Relaxed structures: LuPb on amorphous Al2O3

The learned potential PET-MAD made the oxide and the electrode by melting and quenching. DFT then relaxed the atoms toward forces of 0.1 eV/Å.

A periodic stack of oxide and electrode (Al58Lu20O87Pb20), relaxed in r2SCAN:
185
Lattice="10.5 0 0 0 10.5 0 0 0 26.9334" pbc="T T T"
O 8.662 2.515 0.043
Al 1.363 3.104 0.266
O 8.781 5.851 0.323
O 0.554 6.705 0.265
O 4.165 10.243 0.347
O 8.635 8.391 0.413
Al 8.36 10.225 0.527
O 3.157 2.619 0.588
O 6.23 6.797 0.579
Al 4.439 1.379 0.682
O 0.884 1.468 1.039
O 10.388 3.96 1.051
Al 4.899 5.824 1.225
O 1.691 9.114 1.264
O 3.279 6.451 1.471
Al 7.303 7.852 1.472
Al 10.176 5.674 1.585
O 9.043 0.757 1.798
Al 9.079 2.583 1.805
O 6.993 9.535 1.753
O 5.505 1.336 2.094
O 7.609 3.405 2.5
Al 0.216 0.83 2.605
O 5.515 4.975 2.604
O 0.826 6.28 2.821
Al 1.675 9.317 2.943
O 7.086 7.064 3.049
Al 6.194 10.412 2.989
Al 7.339 5.149 3.15
O 9.09 5.555 3.103
Al 2.529 6.448 3.07
Al 6.278 2.467 3.233
O 10.163 2.381 3.317
O 1.957 0.535 3.388
O 10.431 9.66 3.374
O 2.936 4.956 3.861
O 2.478 8.052 3.858
O 7.015 1.055 4.086
O 4.962 2.942 4.247
O 5.474 9.251 4.152
Al 4.721 4.713 4.306
Al 10.308 6.142 4.284
Al 6.199 7.62 4.452
O 6.877 4.739 4.807
O 4.884 6.498 4.789
Al 10.369 2.994 4.954
Al 2.157 0.88 5.123
Al 10.158 9.365 5.095
O 0.362 4.712 5.163
O 0.069 7.628 5.239
O 1.509 2.497 5.464
Al 2.195 4.566 5.513
O 3.87 0.858 5.614
Al 1.987 8.099 5.634
O 1.313 9.837 5.728
Al 7.535 1.064 5.819
O 8.819 2.607 5.758
Al 4.791 9.85 5.779
O 8.743 10.051 5.877
O 3.912 4.229 6.031
O 7.11 7.653 5.954
Al 4.634 2.54 6.056
Al 7.511 3.793 6.136
O 2.363 6.376 6.122
O 3.73 8.508 6.267
O 6.407 2.436 6.417
Al 4.089 6.713 6.365
O 6.32 10.256 6.547
Al 7.623 9.139 7.058
O 7.848 4.983 7.405
Al 6.942 6.52 7.386
O 5.184 6.37 7.682
O 7.58 7.859 8.33
Pb 3.521 2.281 8.819
Lu 8.79 4.095 9.245
Pb 8.352 0.773 9.385
Pb 1.5 4.592 9.588
Lu 4.261 6.084 9.652
Pb 5.903 3.61 10.286
Lu 0.801 1.621 10.376
Lu 7.69 8.437 10.365
Pb 3.288 8.841 10.662
Lu 5.325 0.623 10.869
Pb 9.557 6.161 11.415
Pb 10.408 9.351 11.538
Lu 3.393 3.288 12.046
Pb 8.61 3.114 12.194
Lu 2.013 6.488 12.243
Lu 6.577 5.562 12.528
Pb 5.759 8.557 12.708
Lu 8.101 0.388 13.103
Pb 0.773 2.086 13.42
Lu 2.44 10.046 13.427
Pb 4.967 1.122 13.93
Lu 8.79 7.962 13.904
Pb 4.041 5.249 14.393
Lu 10.241 4.807 14.504
Pb 1.195 7.696 14.924
Lu 6.863 3.138 14.971
Lu 2.846 2.616 15.606
Lu 5.249 7.963 15.659
Pb 7.7 5.902 15.826
Pb 7.719 9.967 16.174
Lu 10.367 0.93 16.273
Pb 2.455 9.679 16.988
Lu 2.565 6.097 17.192
Lu 5.262 0.829 17.281
Pb 5.139 4.434 17.323
Lu 9.736 7.795 17.285
Pb 0.304 3.942 17.38
Lu 7.889 2.808 18.255
Pb 2.808 2.345 18.827
O 6.415 1.326 19.032
O 2.275 6.339 19.279
Pb 10.427 1.479 19.468
O 9.847 7.586 19.473
O 8.01 4.267 19.942
O 5.127 4.457 20.216
Al 3.716 5.679 20.156
Al 0.798 6.778 20.176
O 7.004 7.017 20.204
Al 6.724 5.325 20.396
Al 6.596 0.465 20.536
Al 8.497 7.989 20.554
O 7.44 9.417 20.59
Al 9.579 3.848 20.755
O 4.34 7.217 21.032
Al 5.855 8.271 21.035
O 0.166 5.291 21.057
O 5.146 10.017 21.27
Al 5.639 3.288 21.503
O 6.911 1.923 21.599
O 1.385 7.748 21.555
O 2.854 5.287 21.693
O 6.4 4.806 22.208
O 9.067 7.643 22.214
Al 1.276 5.022 22.429
Al 2.941 7.043 22.362
O 4.503 2.421 22.477
O 9.207 3.5 22.464
O 6.422 7.741 22.635
Al 4.204 10.412 22.678
Al 8.063 2.299 22.941
O 2.637 0.782 22.998
Al 2.833 2.557 23.117
O 1.31 3.379 23.053
Al 0.157 7.663 23.081
Al 5.858 6.163 23.189
O 3.284 8.87 23.403
O 1.379 6.41 23.54
O 0.302 9.448 23.553
O 4.201 6.466 23.699
Al 7.934 7.731 23.686
O 9.383 1.407 23.802
Al 1.907 9.973 23.915
O 5.167 0.379 24.088
Al 10.394 2.97 24.138
O 7.815 9.5 24.12
Al 5.156 2.142 24.343
O 6.899 2.428 24.269
Al 9.389 10.236 24.386
O 3.642 3.074 24.603
O 6.992 6.342 24.558
O 9.497 7.506 24.665
Al 4.114 7.859 24.748
O 9.797 4.33 24.988
Al 6.354 9.955 25.082
O 5.537 8.499 25.366
O 0.878 2.273 25.569
O 1.94 10.229 25.64
O 2.943 7.719 26.043
Al 7.112 2.344 26.123
Al 6.494 5.712 26.107
O 9.723 10.346 26.114
Al 3.763 3.712 26.24
O 7.181 4.163 26.2
O 7.133 0.464 26.31
O 5.286 2.293 26.259
Al 0.678 0.736 26.411
Al 9.585 7.234 26.384
Al 8.967 4.221 26.459
O 2.199 4.622 26.516
O 4.785 5.132 26.51
Al 2.219 6.332 26.892
Al 2.802 9.308 26.93

A periodic stack of oxide and electrode (Al58Lu20O87Pb20), relaxed in r2SCAN:
185
Lattice="10.5 0 0 0 10.5 0 0 0 26.5532" pbc="T T T"
O 2.384 1.35 0.176
O 7.19 2.244 0.181
O 6.858 7.26 0.501
Al 8.318 0.953 0.652
Al 2.187 7.588 0.738
O 2.222 9.399 0.674
Al 0.372 9.583 0.841
O 0.375 2.812 1.097
O 5.133 3.269 1.1
Al 6.944 3.91 1.051
O 4.12 7.718 1.05
Al 1.5 4.292 1.235
O 2.3 5.986 1.506
O 0.472 7.892 1.562
Al 2.456 0.413 1.652
O 10.429 5.008 1.929
O 6.491 5.274 2.232
O 0.817 0.154 2.296
O 8.628 0.639 2.285
Al 9.772 3.409 2.293
Al 7.152 6.901 2.279
O 8.043 3.496 2.389
Al 4.151 2.879 2.533
Al 10.457 6.612 2.637
O 2.678 3.856 2.657
O 3.658 1.134 2.793
Al 4.416 7.963 2.781
O 8.741 6.877 3.12
O 6.157 8.153 3.118
Al 2.661 5.564 3.184
Al 9.988 0.715 3.349
O 10.201 2.507 3.747
Al 6.927 4.139 3.723
O 4.134 6.396 3.658
O 3.567 9.135 3.847
O 5.247 3.353 3.891
O 1.198 6.233 3.888
Al 3.869 0.447 4.549
O 5.812 0.168 4.765
O 6.907 5.686 4.776
Al 6.33 8.925 4.785
O 9.814 10.313 4.777
O 7.709 2.911 4.892
Al 8.553 6.562 4.973
Al 5.229 6.181 5.116
O 3.127 2.136 5.238
Al 9.443 3.246 5.201
O 9.573 5.005 5.183
O 7.836 8.319 5.406
Al 6.823 1.498 5.54
Al 4.483 3.267 5.558
Al 0.774 6.003 5.647
O 5.102 7.884 5.635
Al 3.362 8.445 5.588
O 10.061 7.363 5.657
Al 9.475 9.019 5.832
O 1.733 4.436 6.052
O 4.456 4.944 6.053
O 2.363 7.125 6.115
O 3.329 10.137 6.141
Al 1.663 2.672 6.298
O 10.364 2.278 6.383
O 5.572 2.296 6.492
O 7.82 1 6.886
Al 9.52 0.998 7.425
O 9.926 9.736 7.409
Lu 3.007 5.668 7.587
O 2.09 1.721 7.736
Al 3.19 0.295 7.854
Lu 6.484 1.982 8.438
Pb 0.412 5.561 9.058
Pb 7.685 4.654 9.327
Pb 5.644 7.195 9.265
Lu 10.489 8.756 9.28
Lu 1.771 2.657 9.701
Pb 2.99 8.686 9.666
Pb 4.524 4.188 9.887
Pb 9.336 1.784 10.094
Pb 4.443 0.955 10.333
Pb 7.808 9.454 10.633
Lu 2.698 6.21 11.479
Lu 9.642 5.032 11.662
Lu 6.873 2.33 11.979
Pb 6.266 5.859 12.062
Lu 5.277 8.939 12.24
Lu 2.248 10.44 12.358
Pb 10.453 8.167 12.453
Pb 1.81 3.481 12.799
Lu 9.908 1.282 13.043
Pb 4.484 1.594 13.945
Pb 7.666 9.842 13.942
Pb 3.114 8.008 14.153
Lu 8.116 6.852 14.339
Pb 9.223 3.881 14.533
Lu 4.374 5.021 14.63
Lu 0.985 5.93 14.656
Lu 0.071 9.427 15.217
Lu 7.112 1.894 15.616
Lu 2.019 2.206 15.627
Pb 4.739 0.014 16.66
Pb 6.788 5.239 16.677
Pb 9.837 1.336 16.762
Pb 2.479 4.92 17.193
Pb 9.986 7.307 17.16
Lu 7.121 8.434 17.217
Lu 2.48 8.22 17.359
Lu 9.837 4.286 17.662
Lu 4.909 3.234 17.833
Al 3.39 0.304 19.153
O 7.62 8.406 19.346
O 2.169 9.46 19.262
O 7.595 0.687 19.524
O 4.719 1.647 19.459
O 10.138 3.302 19.658
Al 8.958 1.904 19.826
O 10.061 0.506 19.892
O 4.817 4.061 19.881
O 2.328 1.647 20.008
Al 8.671 9.726 20.011
Al 5.973 0.644 20.203
O 4.761 9.802 20.16
Al 7.463 6.897 20.298
Al 0.819 9.851 20.313
Al 3.729 2.759 20.489
Al 1.135 2.905 20.506
O 5.602 6.922 20.504
O 10.098 8.611 20.656
O 7.361 5.064 20.823
O 2.411 4.073 20.948
Al 5.576 5.195 20.898
Al 4.758 8.349 21.135
O 8.485 2.369 21.563
O 8.262 9.903 21.75
O 6.192 1.262 21.808
O 8.067 7.267 21.939
Al 8.28 4.087 22.013
O 1.237 10.213 22.069
O 0.728 2.526 22.232
O 3.322 8.281 22.218
O 4.02 2.653 22.258
Al 9.343 8.491 22.305
Al 3.31 4.254 22.459
Al 7.849 0.907 22.611
O 4.869 5.142 22.577
O 5.697 8.671 22.624
O 9.693 4.71 22.896
Al 1.827 8.806 22.97
Al 0.568 1.007 23.092
Al 5.232 1.732 23.244
Al 7.056 7.816 23.293
O 0.35 7.898 23.261
Al 0.594 3.828 23.428
O 7.386 4.131 23.581
O 9.446 0.607 23.67
O 2.149 4.721 23.681
Al 4.274 9.118 23.663
O 4.173 0.408 23.757
O 8.403 8.664 24.035
O 6.74 0.88 24.1
Al 5.773 4.847 24.179
O 6.671 6.516 24.446
O 1.538 1.327 24.508
O 2.627 9.24 24.49
O 5.177 3.13 24.636
Al 8.859 4.415 24.661
O 10.252 3.3 24.928
Al 0.189 7.366 24.967
O 5.304 8.73 25.147
Al 9.128 10 25.087
Al 2.994 0.453 25.223
O 9.421 6.157 25.194
Al 2.708 5.321 25.323
O 4.45 5.807 25.381
Al 6.154 10.3 25.39
O 1.759 6.825 25.646
Al 7.811 6.458 25.825
O 10.295 8.844 25.821
Al 0.811 2.138 26.049
O 4.823 0.687 26.17
Al 5.454 2.312 26.2
O 2.1 3.972 26.194
O 7.642 4.719 26.15
Al 5.176 7.293 26.215
O 7.686 10.1 26.221
O 9.971 0.695 26.395

A periodic stack of oxide and electrode (Al58Lu20O87Pb20), relaxed in r2SCAN:
185
Lattice="10.5 0 0 0 10.5 0 0 0 28.0666" pbc="T T T"
O 8.207 8.748 0.251
O 6.098 0.435 0.463
O 0.619 1.387 0.594
O 8.174 2.412 0.733
O 5.603 7.826 0.671
Al 6.394 6.283 0.831
Al 6.561 9.257 0.93
Al 9.347 7.57 0.972
Al 2.295 1.675 1.294
Al 3.378 6.477 1.349
O 4.887 5.378 1.44
Al 9.707 2.05 1.457
Al 1.871 9.124 1.645
O 7.902 6.739 1.827
Al 7.026 1.306 1.893
O 0.372 8.091 1.879
O 2.97 3.103 2.068
O 5.887 2.554 2.345
O 2.201 0.251 2.405
Al 4.69 3.77 2.376
O 2.121 5.609 2.376
O 3.113 8.022 2.376
O 6.772 9.978 2.588
O 8.79 1.096 2.724
O 10.474 2.99 2.803
Al 0.982 6.784 3.058
O 9.963 5.964 3.301
Al 2.307 3.975 3.494
Al 8.264 6.411 3.487
O 4.032 4.484 3.901
Al 9.875 1.591 4.009
Al 9.883 4.273 4.055
Al 2.177 0.59 4.165
Al 3.441 8.095 4.229
Al 6.686 9.32 4.206
O 8.036 4.833 4.28
O 7.936 7.893 4.394
O 5.279 8.273 4.428
O 2.527 2.277 4.502
O 1.563 7.676 4.464
O 0.47 0.371 4.707
O 1.086 4.598 4.683
O 3.144 9.796 4.841
O 9.626 2.844 5.155
Al 4.287 5.063 5.54
O 6.696 0.1 5.555
O 3.693 6.801 5.577
O 5.15 2.78 5.817
Al 3.461 2.478 6.045
Al 7.419 4.784 5.979
O 5.878 5.677 6.031
Al 5.299 7.498 6.108
Al 8.407 7.66 6.129
Al 1.023 7.774 6.151
O 9.89 8.575 6.158
Al 6.447 1.811 6.404
Al 1.361 4.708 6.442
Al 0.085 10.225 6.399
O 3.043 4.179 6.498
O 8.6 5.98 6.614
O 7.652 3.133 6.65
Al 3.213 9.955 6.657
O 6.875 8.173 6.752
O 3.053 1.109 6.96
Al 9.419 2.649 6.972
O 0.952 6.307 7.025
O 1.584 9.289 6.963
O 4.63 9.012 7.075
O 9.707 0.953 7.158
Al 6.273 9.772 7.217
O 0.147 3.871 7.4
O 6.238 0.888 7.932
Lu 9.809 5.67 8.47
Pb 8.419 8.719 9.598
Pb 6.905 6.136 10.046
Lu 6.505 0.83 10.064
Pb 8.414 3.261 10.05
Lu 1.066 9.408 10.355
Pb 3.523 1.66 10.739
Pb 1.605 6.318 10.707
Lu 0.977 3.305 10.806
Lu 4.41 4.835 11.225
Pb 3.744 8.978 11.761
Lu 9.355 5.627 12.063
Pb 9.281 10.022 12.311
Lu 6.693 7.999 12.683
Lu 8.208 2.351 12.944
Lu 1.652 0.818 13.248
Pb 5.601 0.428 13.363
Lu 0.926 7.963 13.54
Pb 6.805 4.864 13.702
Pb 1.078 4.009 13.847
Pb 3.94 6.494 13.847
Lu 4.282 3.056 14.163
Pb 8.965 6.81 15.087
Lu 3.596 9.279 15.265
Lu 7.985 9.871 15.398
Pb 9.816 1.844 15.456
Lu 6.1 6.917 16.181
Lu 2.061 5.85 16.255
Lu 2.255 2.174 16.578
Lu 7.667 3.893 16.623
Pb 0.657 8.636 16.893
Pb 5.345 0.896 16.985
Pb 4.508 4.154 17.152
Pb 0.099 3.85 17.885
Pb 4.134 7.925 18.13
Lu 9.959 0.759 18.283
Pb 7.392 8.967 18.256
Lu 9.217 6.459 18.597
Pb 2.648 10.452 18.563
Lu 5.989 5.357 19.446
O 8.802 1.371 19.994
Al 8.101 10.245 20.654
O 6.29 3.542 20.794
O 9.38 6.682 20.833
Al 7.765 2.498 20.9
O 9.864 9.684 21.071
O 6.551 6.266 21.324
O 4.364 1.514 21.443
O 2.885 6.914 21.441
Al 8.217 5.46 21.511
O 7.02 0.914 21.577
O 4.922 9.077 21.575
O 2.257 10.252 21.568
O 0.901 1.958 21.702
O 3.269 3.893 21.736
Al 3.124 8.631 21.697
Al 0.556 0.168 21.838
Al 4.875 3.187 21.789
O 8.893 3.68 21.79
Al 2.675 1.567 21.909
Al 6.218 7.886 21.94
Al 9.406 8.132 21.852
O 7.735 8.783 21.917
Al 5.452 0.243 22.036
Al 2.623 5.438 22.316
Al 0.05 3.364 22.483
O 0.811 5.029 22.715
O 8.441 6.042 23.279
O 10.497 7.819 23.292
O 5.213 3.085 23.533
O 2.822 8.482 23.489
O 0.438 10.413 23.572
O 2.745 1.581 23.702
Al 10.217 6.115 23.712
O 5.821 7.615 23.689
O 5.199 0.237 23.758
O 3.625 5.722 23.911
O 0.14 2.782 24.167
Al 4.065 7.442 24.247
Al 1.217 8.858 24.318
Al 4.364 1.749 24.508
Al 7.121 6.593 24.491
Al 1.228 1.185 24.552
Al 4.758 4.451 24.624
O 6.144 5.331 25.096
Al 5.382 9.827 25.308
O 10.323 5.5 25.36
O 3.756 3.276 25.52
O 1.816 10.095 25.596
O 1.494 7.575 25.68
O 4.212 8.45 25.747
Al 0.067 3.645 25.76
O 8.217 7.2 25.796
O 6.952 9.591 25.865
O 4.636 0.768 26.02
O 1.133 1.946 26.216
Al 8.391 8.979 26.512
O 9.001 3.854 26.583
O 9.852 9.917 26.572
Al 2.565 2.995 26.739
Al 8.841 5.726 26.679
Al 2.653 8.543 26.685
O 1.472 4.391 26.813
Al 1.161 6.209 26.837
Al 0.805 0.208 27.084
O 5.999 2.929 27.172
Al 5.117 1.522 27.522
Al 7.532 3.516 27.565
O 7.402 5.317 27.793
O 10.07 6.506 27.775
O 2.594 6.919 27.841
O 3.339 1.919 27.944
O 1.992 9.588 28.023

A periodic stack of oxide and electrode (Al58Lu20O87Pb20), relaxed in r2SCAN:
185
Lattice="10.5 0 0 0 10.5 0 0 0 26.5932" pbc="T T T"
O 8.967 5.626 0.049
O 8.072 2.999 0.071
O 8.337 0.254 0.196
Al 4.982 5.044 0.396
O 5.425 3.257 0.535
Al 7.741 6.885 0.63
O 5.985 6.409 0.695
O 3.265 5.098 0.863
O 3.798 8.376 1.042
O 4.591 0.628 1.058
Al 2.16 7.457 1.213
Al 2.945 10.027 1.224
O 0.735 6.197 1.269
Al 0.786 1.939 1.356
Al 6.977 3.084 1.502
O 7.144 8.425 1.546
O 1.596 3.357 1.848
Al 5.408 7.942 1.842
Al 8.563 0.499 1.882
O 2.177 0.974 1.946
O 1.473 8.988 1.882
O 7.041 1.409 2.303
O 8.487 6.559 2.304
O 9.867 1.642 2.378
Al 2.187 4.947 2.422
Al 5.432 0.648 2.61
O 6.828 4.36 2.619
O 9.305 9.624 2.6
Al 10.158 6.158 2.723
O 2.686 6.661 2.763
Al 8.306 8.247 2.945
O 5.36 9.454 3.034
Al 2.777 2.336 3.06
O 5.337 6.915 3.391
O 3.342 4.005 3.461
Al 0.621 9.023 3.526
O 4.378 1.593 3.659
O 0.658 5.076 3.66
Al 6.546 5.585 3.838
O 10.018 7.59 3.853
Al 10.367 1.414 4.065
O 1.511 1.977 4.286
Al 3.43 7.239 4.269
O 2.117 8.583 4.503
O 7.581 8.319 4.59
Al 5.896 8.975 4.687
O 0.022 10.277 4.72
O 9.056 2.061 5.064
Al 3.912 4.409 5.084
O 7.885 5.734 5.14
O 6.142 0.195 5.242
O 5.573 4.869 5.159
O 2.833 5.817 5.339
Al 1.106 5.225 5.378
O 4.399 8.358 5.447
Al 4.765 1.541 5.475
Al 8.99 7.222 5.451
Al 7.511 1.271 5.728
O 6.358 2.549 5.911
Al 2.918 9.288 5.931
O 3.247 0.517 5.994
Al 2.04 1.989 6.006
O 3.604 2.916 5.96
O 0.965 3.658 6.21
O 0.013 6.345 6.151
Al 6.936 4.299 6.268
Al 9.934 2.81 6.544
Al 9.993 10.297 6.47
O 9.679 8.562 6.636
O 0.495 1.302 6.809
O 8.413 0.505 7.035
O 8.594 3.792 7.103
O 1.921 8.74 7.323
Al 0.483 7.559 7.415
Pb 5.503 4.352 8.757
Lu 8.563 4.919 8.945
Pb 6.671 7.801 8.983
Lu 7.737 0.558 9.133
Lu 2.402 9.182 9.454
Pb 4.682 0.954 9.568
Lu 2.513 3.339 9.567
Pb 0.946 6.093 9.751
Pb 0.276 0.796 10.301
Lu 4.064 6.294 10.656
Lu 9.443 8.299 10.958
Lu 6.081 3.005 11.566
Lu 5.662 9.254 11.603
Pb 7.159 5.972 11.672
Lu 9.912 3.761 11.815
Pb 8.299 0.686 12.216
Lu 2.807 0.966 12.219
Pb 3.027 4.108 12.458
Pb 2.735 8.305 12.572
Pb 9.183 6.865 13.738
Pb 5.381 1.008 13.909
Lu 5.128 6.188 14
Lu 0.216 9.631 13.976
Pb 0.824 2.126 14.383
Lu 1.496 6.009 14.442
Lu 8.092 2.779 14.651
Lu 7.425 9.419 14.82
Lu 3.645 9.238 15.314
Lu 3.681 3.223 15.416
Pb 9.335 0.651 16.553
Pb 6.231 4.377 16.661
Lu 8.849 6.018 16.683
Pb 5.969 7.563 16.727
Pb 0.763 3.855 16.82
Pb 0.953 8.335 16.822
Pb 5.219 1.014 17.034
Pb 3.362 5.981 17.036
Lu 1.615 0.863 17.788
Pb 7.226 9.703 18.366
O 9.447 5.897 18.771
Lu 3.816 8.921 18.882
Al 0.273 7.027 19.252
O 3.135 0.475 19.465
O 0.364 0.418 19.607
Al 9.234 4.505 19.801
O 8.034 1.487 20.063
O 7.525 4.104 20.058
O 1.903 8.125 20.095
O 10.363 3.196 20.227
Al 9.709 1.51 20.317
O 1.144 5.754 20.359
Al 0.738 9.435 20.45
Al 3.682 1.753 20.505
O 5.104 2.829 20.455
O 9.863 8.249 20.508
Al 6.835 2.548 20.631
O 2.765 3.277 20.918
O 6.855 7.173 20.914
Al 1.215 4.076 20.985
Al 7.354 5.5 21.135
O 4.282 8.572 21.22
O 9.104 5.416 21.409
Al 2.168 6.85 21.351
Al 8.262 8.235 21.438
Al 4.323 4.208 21.466
O 3.723 5.993 21.555
Al 5.231 7.151 21.798
O 1.64 10.116 21.86
O 5.923 5.015 21.964
O 7.558 9.657 22.023
O 4.069 0.903 22.085
O 9.714 1.015 22.089
Al 3.397 9.762 22.16
O 6.752 1.926 22.413
O 0.776 4.518 22.617
Al 8.012 0.647 22.686
Al 10.115 6.101 22.785
O 1.179 7.282 22.841
O 8.663 7.312 22.948
Al 0.649 0.582 22.993
Al 5.114 1.889 23.173
O 4.518 3.544 23.164
O 5.722 6.946 23.519
Al 5.453 5.064 23.843
O 3.319 9.076 23.813
O 1.27 2.012 23.85
Al 0.425 3.673 24.118
Al 7.423 6.97 24.193
Al 1.622 8.411 24.307
O 8.203 0.457 24.445
O 9.843 5.517 24.43
O 0.819 10.031 24.387
O 9.334 3.019 24.572
O 7.115 5.163 24.591
O 4.865 1.164 24.773
Al 4.311 9.889 25.101
O 4.372 4.941 25.282
Al 1.665 1.069 25.371
Al 8.506 4.394 25.426
O 1.207 4.498 25.532
O 5.855 9.343 25.476
O 7.981 7.879 25.621
Al 7.532 9.657 25.63
Al 8.937 1.625 25.708
O 1.407 7.416 25.78
O 2.894 2.45 26.008
Al 2.836 4.217 25.968
Al 0.22 5.996 26.049
O 2.808 10.325 26.027
O 0.229 1.499 26.351
Al 4.517 1.878 26.407

A periodic stack of oxide and electrode (Al58Lu20O87Pb20), relaxed in r2SCAN:
185
Lattice="10.5 0 0 0 10.5 0 0 0 26.8027" pbc="T T T"
O 7.764 8.247 0.012
Al 10.074 3.174 0.341
O 2.117 5.76 0.496
Al 0.469 6.199 0.626
O 7.127 5.501 0.656
O 1.374 3.055 1.009
O 4.478 1.543 1.149
O 9.301 1.73 1.167
O 4.34 4.415 1.166
O 10.032 4.778 1.251
O 2.752 9.408 1.305
O 6.888 0.056 1.404
O 6.761 3.029 1.362
Al 5.098 10.24 1.411
Al 10.174 0.182 1.504
Al 7.486 8.851 1.712
Al 7.643 1.579 1.788
O 0.49 7.605 1.769
Al 3.033 5.36 1.91
O 5.694 8.461 1.863
Al 5.098 2.996 1.987
O 1.105 0.849 2.211
O 9.167 9.468 2.34
Al 7.203 5.722 2.43
Al 2.051 8.177 2.358
O 3.298 6.986 2.636
O 8.017 7.302 2.588
Al 1.576 2.7 2.737
Al 2.655 0.186 2.844
Al 9.795 4.571 3.012
Al 4.952 7.465 3.129
Al 9.667 7.767 3.089
O 4.426 10.401 3.114
O 2.373 4.431 3.267
O 8.086 4.436 3.284
O 5.707 5.887 3.324
O 7.719 1.691 3.503
O 10.22 6.089 3.626
O 2.713 1.771 3.724
O 0.086 3.124 3.653
O 5.533 3.235 3.693
O 1.841 9.305 3.739
Al 7.348 3.256 4.44
O 4.949 8.353 4.654
Al 5.069 4.533 4.848
O 10.136 8.173 4.812
Al 5.11 10.138 4.751
O 9.961 0.412 4.918
Al 8.164 0.743 4.952
Al 10.296 2.196 5.145
Al 2.539 4.979 5.075
Al 0.651 9.556 5.092
O 6.735 10.386 5.226
O 4.029 5.958 5.3
Al 10.273 6.436 5.391
Al 2.965 1.969 5.466
O 8.601 2.443 5.596
O 3.588 3.596 5.565
O 6.579 4.32 5.74
O 3.901 0.471 5.844
O 1.268 5.755 5.837
O 1.269 2.07 6.082
O 8.853 5.844 6.05
Al 4.764 7.35 6.095
O 1.536 9.795 6.581
Al 7.414 5.516 6.861
O 6.184 6.794 6.946
Al 3.215 9.943 7.243
O 4.266 8.532 7.294
Lu 0.645 0.875 7.907
Lu 6.005 7.989 8.767
Pb 8.678 9.788 8.965
Pb 0.813 3.697 9.457
Pb 8.614 5.955 9.495
Pb 3.113 0.709 9.797
Pb 8.367 2.752 9.847
Pb 1.435 8.486 10.191
Pb 3.747 6.275 10.372
Lu 6.524 0.516 10.845
Lu 0.074 0.835 11.278
Lu 6.333 4.835 11.539
Lu 9.129 8.098 11.626
Pb 5.878 8.171 11.843
Lu 2.686 3.836 12.055
Lu 9.757 4.567 12.228
Lu 3.384 10.037 12.667
Pb 5.182 2.225 13.004
Pb 1.296 6.683 13.078
Pb 8.461 1.938 13.259
Pb 1.286 1.846 13.949
Pb 7.694 6.623 13.917
Lu 4.32 6.529 13.983
Lu 6.823 10.106 14.438
Lu 6.865 3.895 15.096
Lu 1 9.093 15.211
Lu 1.286 4.718 15.547
Pb 4.242 9.166 15.579
Lu 3.947 1.862 15.801
Lu 9.786 1.634 16.434
Pb 4.198 4.98 16.778
Lu 6.645 6.933 16.77
Pb 8.469 9.359 16.987
Pb 6.771 1.589 17.215
Pb 8.91 4.572 17.297
Pb 0.421 6.932 17.34
Pb 2.147 0.603 17.787
Lu 3.095 7.86 17.98
Lu 0.076 9.453 19.095
Lu 5.093 3.192 19.247
O 2.993 3.379 19.806
Al 8.473 4.139 19.95
O 3.775 8.217 20.03
Al 1.857 2.014 20.096
O 6.683 4.519 20.145
O 6.775 9.848 20.248
O 8.351 2.398 20.474
Al 2.466 4.878 20.523
O 9.5 8.043 20.521
O 0.46 2.981 20.64
O 6.305 7.423 20.59
Al 5.248 8.976 20.618
Al 7.146 1.062 20.736
O 1.605 6.501 20.673
Al 7.807 8.443 20.743
O 0.446 0.406 20.867
O 4.1 5.412 21.046
Al 5.821 5.766 20.983
O 5.579 1.815 21.12
O 9.57 5.13 21.205
Al 9.757 1.675 21.33
Al 10.402 6.721 21.281
Al 2.836 7.624 21.418
O 2.743 1.418 21.737
O 8.488 0.398 21.905
Al 1.631 0.127 22.144
O 1.817 8.873 22.126
O 4.735 9.683 22.098
Al 0.21 4.011 22.208
O 1.933 4.479 22.236
Al 4.347 1.834 22.431
O 7.75 8.336 22.542
O 6.288 5.659 22.742
O 10.15 2.459 22.872
O 3.436 6.92 22.906
O 4.581 3.563 22.998
Al 3.447 5.055 22.96
O 0.117 7.077 23.092
Al 8.449 9.831 23.324
Al 6.756 7.219 23.461
O 7.497 2.937 23.677
Al 6.159 4.084 23.654
Al 0.99 8.589 23.744
Al 5.263 9.848 23.727
O 0.954 10.45 23.77
O 9.952 4.661 23.881
O 4.563 0.986 24.053
O 6.925 10.333 24.083
O 5.401 8.112 24.188
Al 9.36 3.026 24.376
Al 9.597 6.279 24.379
O 9.59 8.936 24.394
Al 7.325 1.436 24.643
O 9.044 1.095 24.741
O 3.375 5.396 24.714
Al 3.848 7.173 24.701
O 7.799 6.609 24.761
O 2.456 8.421 25.072
Al 0.239 0.648 25.257
O 5.917 4.452 25.378
O 0.416 2.524 25.578
O 3.619 2.972 25.852
O 2.008 0.677 26.042
Al 4.68 1.481 25.962
O 6.376 1.977 25.953
O 8.7 3.566 26.035
O 10.185 6.914 25.99
Al 4.257 4.793 26.121
Al 9.356 8.541 26.096
O 4.907 6.667 26.194
Al 2.058 2.416 26.335
Al 6.71 6.797 26.317
Al 2.856 9.668 26.345
O 4.573 10.155 26.357
Al 7.048 3.791 26.592
O 10.267 9.972 26.659
